Relaxed crystal structures

Ho6ScSe8 (Fm-3m), relaxed in r2SCAN:
{"group": "Fm-3m", "cell": {"a": 11.337}, "sites": [["Ho", "24d", 0, 0.25, 0.25], ["Sc", "4a", 0, 0, 0], ["Se", "8c", 0.25, 0.25, 0.25], ["Se", "24e", 0.2461, 0, 0]]}

HoScOs4 (P63mc), relaxed in r2SCAN:
{"group": "P6_3mc", "cell": {"a": 5.231, "c": 8.659}, "sites": [["Ho", "2b", "1/3", "2/3", 0.064], ["Sc", "2b", "1/3", "2/3", 0.4306], ["Os", "2a", 0, 0, -0.002], ["Os", "6c", 0.8272, 0.1728, 0.2494]]}

Ho2ScOsB8 (Pmc21), relaxed in r2SCAN:
{"group": "Pmc2_1", "cell": {"a": 3.638, "b": 11.626, "c": 6.008}, "sites": [["Ho", "2a", 0, 0.8961, 0.128], ["Ho", "2a", 0, 0.5979, 0.8791], ["Sc", "2a", 0, 0.1663, 0.1359], ["Os", "2a", 0, 0.3424, 0.8712], ["B", "2b", 0.5, 0.0599, 0.2935], ["B", "2b", 0.5, 0.2227, 0.3723], ["B", "2b", 0.5, 0.7917, 0.3845], ["B", "2b", 0.5, 0.9436, 0.4772], ["B", "2b", 0.5, 0.4351, 0.7153], ["B", "2b", 0.5, 0.2845, 0.6389], ["B", "2b", 0.5, 0.6981, 0.6128], ["B", "2b", 0.5, 0.5568, 0.5238]]}

HoScRe3Os (P63mc), relaxed in r2SCAN:
{"group": "P6_3mc", "cell": {"a": 5.241, "c": 8.856}, "sites": [["Ho", "2b", "1/3", "2/3", 0.064], ["Sc", "2b", "1/3", "2/3", 0.4386], ["Os", "2a", 0, 0, 0.0031], ["Re", "6c", 0.8293, 0.1707, 0.2532]]}

Ho2ScHfB8 (P6/mmm), relaxed in r2SCAN:
{"group": "P6/mmm", "cell": {"a": 3.197, "c": 14.726}, "sites": [["Hf", "1a", 0, 0, 0], ["Sc", "1b", 0, 0, 0.5], ["Ho", "2e", 0, 0, 0.2491], ["B", "4h", "1/3", "2/3", 0.1165], ["B", "4h", "1/3", "2/3", 0.3815]]}

HoScRe3Os (R3m), relaxed in r2SCAN:
{"group": "R3m", "cell": {"a": 5.221, "c": 13.437}, "sites": [["Ho", "3a", 0, 0, 0.375], ["Sc", "3a", 0, 0, 0.6259], ["Os", "3a", 0, 0, 0.0013], ["Re", "9b", 0.4998, 0.5002, 0.5015]]}

HoScReOs3 (R3m), relaxed in r2SCAN:
{"group": "R3m", "cell": {"a": 5.395, "c": 12.371}, "sites": [["Ho", "3a", 0, 0, 0.375], ["Sc", "3a", 0, 0, 0.6267], ["Re", "3a", 0, 0, -0.0014], ["Os", "9b", 0.4998, 0.5002, 0.4989]]}

Ho2ScHfRe6Os2 (P3m1), relaxed in r2SCAN:
{"group": "P3m1", "cell": {"a": 5.236, "c": 8.862}, "sites": [["Ho", "1b", "1/3", "2/3", 0.064], ["Ho", "1c", "2/3", "1/3", 0.5671], ["Hf", "1b", "1/3", "2/3", 0.4394], ["Sc", "1c", "2/3", "1/3", 0.9407], ["Os", "1a", 0, 0, 0.0049], ["Os", "1a", 0, 0, 0.5053], ["Re", "3d", 0.829, 0.171, 0.2555], ["Re", "3d", 0.1708, 0.8292, 0.7543]]}

Ho2ScHfRe6Os2 (P3m1), relaxed in PBEsol:
{"group": "P3m1", "cell": {"a": 5.212, "c": 8.8}, "sites": [["Ho", "1b", "1/3", "2/3", 0.064], ["Ho", "1c", "2/3", "1/3", 0.5673], ["Hf", "1b", "1/3", "2/3", 0.4401], ["Sc", "1c", "2/3", "1/3", 0.9412], ["Os", "1a", 0, 0, 0.005], ["Os", "1a", 0, 0, 0.5053], ["Re", "3d", 0.8291, 0.1709, 0.2556], ["Re", "3d", 0.1707, 0.8293, 0.7545]]}

Ho2ScHfB8 (P6/mmm), relaxed in PBEsol:
{"group": "P6/mmm", "cell": {"a": 3.181, "c": 14.573}, "sites": [["Hf", "1a", 0, 0, 0], ["Sc", "1b", 0, 0, 0.5], ["Ho", "2e", 0, 0, 0.2494], ["B", "4h", "1/3", "2/3", 0.1167], ["B", "4h", "1/3", "2/3", 0.3818]]}

Ho2ScOs7B2 (R3m), relaxed in r2SCAN:
{"group": "R3m", "cell": {"a": 5.362, "c": 22.06}, "sites": [["Ho", "3a", 0, 0, 0], ["Ho", "3a", 0, 0, 0.1423], ["Sc", "3a", 0, 0, 0.8596], ["Os", "3a", 0, 0, 0.5008], ["B", "3a", 0, 0, 0.3372], ["B", "3a", 0, 0, 0.6638], ["Os", "9b", 0.5043, 0.4957, 0.0723], ["Os", "9b", 0.4963, 0.5037, 0.9289]]}

HoOs3B2 (P6/mmm), relaxed in r2SCAN:
{"group": "P6/mmm", "cell": {"a": 5.512, "c": 3.017}, "sites": [["Ho", "1a", 0, 0, 0], ["B", "2c", "1/3", "2/3", 0], ["Os", "3g", 0.5, 0, 0.5]]}

Ho2ScHfRe4Os4 (P3m1), relaxed in r2SCAN:
{"group": "P3m1", "cell": {"a": 5.281, "c": 8.64}, "sites": [["Ho", "1b", "1/3", "2/3", 0.064], ["Ho", "1c", "2/3", "1/3", 0.5714], ["Hf", "1b", "1/3", "2/3", 0.44], ["Sc", "1c", "2/3", "1/3", 0.9342], ["Re", "1a", 0, 0, 0.001], ["Os", "1a", 0, 0, 0.5072], ["Re", "3d", 0.828, 0.172, 0.2538], ["Os", "3d", 0.173, 0.827, 0.7543]]}

Ho2ScHfRe6Ir2 (P3m1), relaxed in r2SCAN:
{"group": "P3m1", "cell": {"a": 5.176, "c": 9.063}, "sites": [["Ho", "1b", "1/3", "2/3", 0.063], ["Ho", "1c", "2/3", "1/3", 0.5668], ["Hf", "1b", "1/3", "2/3", 0.4326], ["Sc", "1c", "2/3", "1/3", 0.9364], ["Ir", "1a", 0, 0, 0.0044], ["Ir", "1a", 0, 0, 0.5048], ["Re", "3d", 0.8297, 0.1703, 0.2556], ["Re", "3d", 0.1704, 0.8296, 0.7541]]}
